Relaxed structures: Pm-3m RuAl(110) on P6/mmm HfB2(10-11)

9 cells of RuAl(110) on 8 of HfB2(10-11), with [2-21] along [10-1-2]; the film is strained by −0.8% and −1.3% in the plane and +0.9% along its normal. The learned potential PET-MAD placed the film on the substrate, for up to three pairs of terminations. DFT then relaxed up to 6 Å on each side of the interface, with the rest of the substrate held and the rest of the film rigid, and the same atoms of each slab alone.

The interface (54 Al, 96 B, 48 Hf and 54 Ru atoms), relaxed in r2SCAN+rVV10:
252
Lattice="0 8.8179 0 -12.5311 0 0 0 0 38.4" pbc="T T F"
B -12.529 2.275 7.317
B -9.396 2.275 7.317
B -6.264 2.275 7.317
B -3.131 2.275 7.317
B -10.963 6.684 7.317
B -7.83 6.684 7.317
B -4.697 6.684 7.317
B -1.565 6.684 7.317
Hf -10.964 0.425 7.574
Hf -7.831 0.425 7.574
Hf -4.698 0.425 7.574
Hf -1.565 0.425 7.574
Hf -9.397 4.834 7.574
Hf -6.265 4.834 7.574
Hf -3.132 4.834 7.574
Hf 0.001 4.834 7.574
B -10.963 2.902 7.797
B -7.83 2.902 7.797
B -4.697 2.902 7.797
B -1.565 2.902 7.797
B -12.529 7.311 7.797
B -9.396 7.311 7.797
B -6.264 7.311 7.797
B -3.131 7.311 7.797
B -10.965 4.045 9.327
B -7.832 4.045 9.327
B -4.699 4.045 9.327
B -1.566 4.045 9.327
B -9.398 8.454 9.327
B -6.266 8.454 9.327
B -3.133 8.454 9.327
B 0 8.454 9.327
Hf -9.399 2.128 9.713
Hf -6.266 2.128 9.713
Hf -3.133 2.128 9.713
Hf -0.001 2.128 9.713
Hf -10.965 6.537 9.713
Hf -7.832 6.537 9.713
Hf -4.7 6.537 9.713
Hf -1.567 6.537 9.713
B -10.966 0.213 10.013
B -7.833 0.213 10.013
B -4.7 0.213 10.013
B -1.567 0.213 10.013
B -9.399 4.622 10.013
B -6.266 4.622 10.013
B -3.134 4.622 10.013
B -0.001 4.622 10.013
B -10.964 1.327 11.463
B -7.832 1.327 11.463
B -4.699 1.327 11.463
B -1.566 1.327 11.463
B -9.398 5.736 11.463
B -6.265 5.736 11.463
B -3.132 5.736 11.463
B 0 5.736 11.463
Hf -10.965 3.816 11.814
Hf -7.832 3.816 11.814
Hf -4.699 3.816 11.814
Hf -1.566 3.816 11.814
Hf -9.398 8.225 11.814
Hf -6.266 8.225 11.814
Hf -3.133 8.225 11.814
Hf 0 8.225 11.814
B -9.398 1.883 12.163
B -6.266 1.883 12.163
B -3.133 1.883 12.163
B 0 1.883 12.163
B -10.965 6.292 12.163
B -7.832 6.292 12.163
B -4.699 6.292 12.163
B -1.566 6.292 12.163
B -9.398 2.996 13.589
B -6.266 2.996 13.589
B -3.133 2.996 13.589
B 0 2.996 13.589
B -10.965 7.405 13.589
B -7.832 7.405 13.589
B -4.699 7.405 13.589
B -1.566 7.405 13.589
Hf -10.97 1.075 13.949
Hf -7.834 1.071 13.936
Hf -4.693 1.073 13.941
Hf -9.404 5.483 13.944
Hf -6.263 5.48 13.937
Hf -3.131 5.48 13.949
Hf -1.568 1.072 13.952
Hf -0.005 5.483 13.952
B -10.971 3.562 14.299
B -7.831 3.562 14.283
B -4.696 3.561 14.292
B -1.568 3.563 14.302
B -9.403 7.97 14.287
B -6.262 7.971 14.28
B -3.13 7.969 14.298
B -0.005 7.972 14.304
B -9.404 0.257 15.718
B -6.263 0.255 15.701
B -3.133 0.27 15.734
B -10.97 4.675 15.746
B -7.83 4.666 15.71
B -4.701 4.666 15.727
B -1.57 4.681 15.749
B -0.005 0.272 15.755
Hf -9.398 2.744 16.09
Hf -6.269 2.74 16.073
Hf -12.529 2.76 16.109
Hf -3.139 2.76 16.115
Hf -7.833 7.144 16.073
Hf -10.962 7.162 16.103
Hf -4.709 7.162 16.082
Hf -1.567 7.173 16.117
B -10.959 0.833 16.441
B -7.837 0.814 16.391
B -4.697 0.829 16.427
B -9.397 5.229 16.418
B -6.265 5.229 16.418
B -1.576 0.839 16.471
B -3.145 5.25 16.457
B -0.005 5.247 16.466
B -7.833 1.938 17.828
B -9.378 6.364 17.847
B -4.718 1.946 17.894
B -10.942 1.982 17.874
B -1.578 1.994 17.94
B -6.279 6.339 17.892
B -12.523 6.417 17.909
B -3.156 6.39 17.896
Hf -6.288 0.034 18.135
Hf -7.826 4.426 18.141
Hf -9.351 0.024 18.165
Hf -3.15 0.045 18.232
Hf -12.518 0.073 18.214
Hf -10.942 4.461 18.218
Hf -4.721 4.458 18.228
Hf -1.58 4.475 18.209
B -6.308 2.455 18.489
B -7.831 6.877 18.531
B -10.907 6.959 18.528
B -4.754 6.972 18.52
B -12.494 2.543 18.567
B -9.345 2.528 18.553
B -3.173 2.583 18.599
B -1.568 6.967 18.633
Ru -7.783 1.479 20.087
Ru -9.29 6.171 20.132
Ru -10.734 2.019 20.151
Ru -6.408 5.263 20.329
Ru -12.104 6.891 20.282
Ru -4.978 0.13 20.407
Ru -0.764 3.179 20.478
Ru -3.495 4.049 20.503
Ru -2.105 8.066 20.543
Al -5.696 2.791 20.621
Al -7.259 7.723 20.597
Al -2.914 1.644 20.701
Al -8.692 3.736 20.681
Al -4.221 6.553 20.654
Al -1.608 5.6 20.81
Al -10.093 8.5 20.772
Al -0.212 0.704 20.881
Al -11.333 4.596 20.892
Al -6.473 0.771 22.582
Al -9.234 1.726 22.603
Ru -7.16 3.226 22.591
Al -5.069 4.667 22.63
Al -7.842 5.673 22.597
Ru -5.778 7.128 22.602
Ru -8.561 8.101 22.636
Ru -4.391 2.181 22.653
Al -12.022 2.68 22.73
Al -2.283 3.654 22.747
Ru -9.917 4.166 22.731
Ru -2.994 6.116 22.744
Al -10.651 6.603 22.675
Al -3.673 8.561 22.681
Ru -11.328 0.238 22.751
Ru -1.597 1.236 22.774
Ru -0.199 5.132 22.769
Al -0.881 7.573 22.756
Ru -5.087 0.261 24.789
Ru -7.847 1.233 24.753
Al -3.01 1.73 24.83
Ru -10.614 2.212 24.798
Al -5.786 2.713 24.781
Ru -0.893 3.187 24.847
Al -8.516 3.68 24.817
Ru -3.701 4.172 24.808
Al -11.325 4.659 24.848
Ru -6.461 5.161 24.776
Al -1.593 5.64 24.849
Ru -9.232 6.134 24.774
Al -4.411 6.636 24.802
Ru -12.021 7.108 24.828
Al -7.151 7.602 24.783
Ru -2.301 8.092 24.828
Al -9.921 8.576 24.831
Al -0.19 0.739 24.852
Ru -11.336 0.254 26.938
Al -6.463 0.744 26.923
Ru -1.59 1.234 26.938
Al -9.248 1.723 26.923
Ru -4.374 2.214 26.938
Al -12.033 2.703 26.923
Ru -7.159 3.193 26.938
Al -2.286 3.683 26.923
Ru -9.944 4.173 26.938
Al -5.071 4.663 26.923
Ru -0.197 5.153 26.938
Al -7.856 5.642 26.923
Ru -2.982 6.133 26.938
Al -10.64 6.622 26.923
Ru -5.767 7.112 26.938
Al -0.894 7.602 26.923
Ru -8.551 8.092 26.938
Al -3.679 8.582 26.923
Ru -5.072 0.251 29.025
Ru -7.856 1.23 29.025
Ru -10.641 2.21 29.025
Ru -0.894 3.19 29.025
Ru -3.679 4.17 29.025
Ru -6.464 5.149 29.025
Ru -9.249 6.129 29.025
Ru -12.033 7.109 29.025
Ru -2.287 8.089 29.025
Al -0.198 0.741 29.056
Al -2.983 1.721 29.056
Al -5.768 2.701 29.056
Al -8.553 3.68 29.056
Al -11.337 4.66 29.056
Al -1.591 5.64 29.056
Al -4.375 6.62 29.056
Al -7.16 7.599 29.056
Al -9.945 8.579 29.056
Ru -11.336 0.25 31.15
Al -6.463 0.741 31.113
Ru -1.59 1.23 31.15
Al -9.248 1.72 31.113
Ru -4.375 2.21 31.15
Al -12.033 2.7 31.113
Ru -7.16 3.189 31.15
Al -2.286 3.68 31.113
Ru -9.944 4.169 31.15
Al -5.071 4.66 31.113
Ru -0.198 5.149 31.15
Al -7.856 5.639 31.113
Ru -2.982 6.129 31.15
Al -10.64 6.619 31.113
Ru -5.767 7.108 31.15
Al -0.894 7.599 31.113
Ru -8.552 8.088 31.15
Al -3.679 8.579 31.113

The strained slab of Pm-3m RuAl(110) alone (54 Al and 54 Ru atoms), relaxed in r2SCAN+rVV10:
108
Lattice="0 8.8179 0 -12.5311 0 0 0 0 24" pbc="T T F"
Ru -5.08 0.27 6.71
Al -0.207 0.76 6.739
Ru -7.864 1.25 6.71
Al -2.991 1.739 6.739
Ru -10.649 2.229 6.71
Al -5.776 2.719 6.739
Ru -0.903 3.209 6.71
Al -8.561 3.699 6.739
Ru -3.687 4.189 6.71
Al -11.345 4.679 6.739
Ru -6.472 5.169 6.71
Al -1.599 5.658 6.739
Ru -9.257 6.148 6.71
Al -4.384 6.638 6.739
Ru -12.042 7.128 6.71
Al -7.168 7.618 6.739
Ru -2.295 8.108 6.71
Al -9.953 8.598 6.739
Ru -11.346 0.269 8.835
Al -6.473 0.759 8.82
Ru -1.6 1.249 8.835
Al -9.257 1.739 8.82
Ru -4.384 2.229 8.835
Al -12.042 2.719 8.82
Ru -7.169 3.209 8.835
Al -2.296 3.698 8.82
Ru -9.954 4.188 8.835
Al -5.08 4.678 8.82
Ru -0.207 5.168 8.835
Al -7.865 5.658 8.82
Ru -2.992 6.148 8.835
Al -10.65 6.638 8.82
Ru -5.776 7.128 8.835
Al -0.903 7.617 8.82
Ru -8.561 8.107 8.835
Al -3.688 8.597 8.82
Ru -5.08 0.27 10.934
Al -0.207 0.76 10.939
Ru -7.865 1.25 10.934
Al -2.991 1.74 10.939
Ru -10.649 2.23 10.934
Al -5.776 2.72 10.939
Ru -0.903 3.209 10.934
Al -8.561 3.699 10.939
Ru -3.688 4.189 10.934
Al -11.345 4.679 10.939
Ru -6.472 5.169 10.934
Al -1.599 5.659 10.939
Ru -9.257 6.149 10.934
Al -4.384 6.639 10.939
Ru -12.042 7.128 10.934
Al -7.168 7.618 10.939
Ru -2.295 8.108 10.934
Al -9.953 8.598 10.939
Al -6.472 0.761 13.049
Al -9.257 1.741 13.049
Al -12.042 2.721 13.049
Al -2.295 3.7 13.049
Al -5.08 4.68 13.049
Al -7.865 5.66 13.049
Al -10.649 6.64 13.049
Al -0.903 7.619 13.049
Al -3.688 8.599 13.049
Ru -11.345 0.272 13.065
Ru -1.599 1.251 13.065
Ru -4.383 2.231 13.065
Ru -7.168 3.211 13.065
Ru -9.953 4.191 13.065
Ru -0.206 5.17 13.065
Ru -2.991 6.15 13.065
Ru -5.776 7.13 13.065
Ru -8.56 8.11 13.065
Ru -5.081 0.268 15.151
Al -0.207 0.759 15.182
Ru -7.865 1.248 15.151
Al -2.992 1.738 15.182
Ru -10.65 2.228 15.151
Al -5.777 2.718 15.182
Ru -0.903 3.207 15.151
Al -8.561 3.698 15.182
Ru -3.688 4.187 15.151
Al -11.346 4.678 15.182
Ru -6.473 5.167 15.151
Al -1.6 5.657 15.182
Ru -9.258 6.147 15.151
Al -4.384 6.637 15.182
Ru -12.042 7.126 15.151
Al -7.169 7.617 15.182
Ru -2.296 8.106 15.151
Al -9.954 8.597 15.182
Al -6.472 0.758 17.239
Al -9.257 1.738 17.239
Al -12.042 2.718 17.239
Al -2.295 3.697 17.239
Al -5.08 4.677 17.239
Al -7.865 5.657 17.239
Al -10.649 6.637 17.239
Al -0.903 7.616 17.239
Al -3.688 8.596 17.239
Ru -11.345 0.267 17.276
Ru -1.599 1.247 17.276
Ru -4.384 2.227 17.276
Ru -7.168 3.207 17.276
Ru -9.953 4.186 17.276
Ru -0.207 5.166 17.276
Ru -2.991 6.146 17.276
Ru -5.776 7.126 17.276
Ru -8.561 8.106 17.276
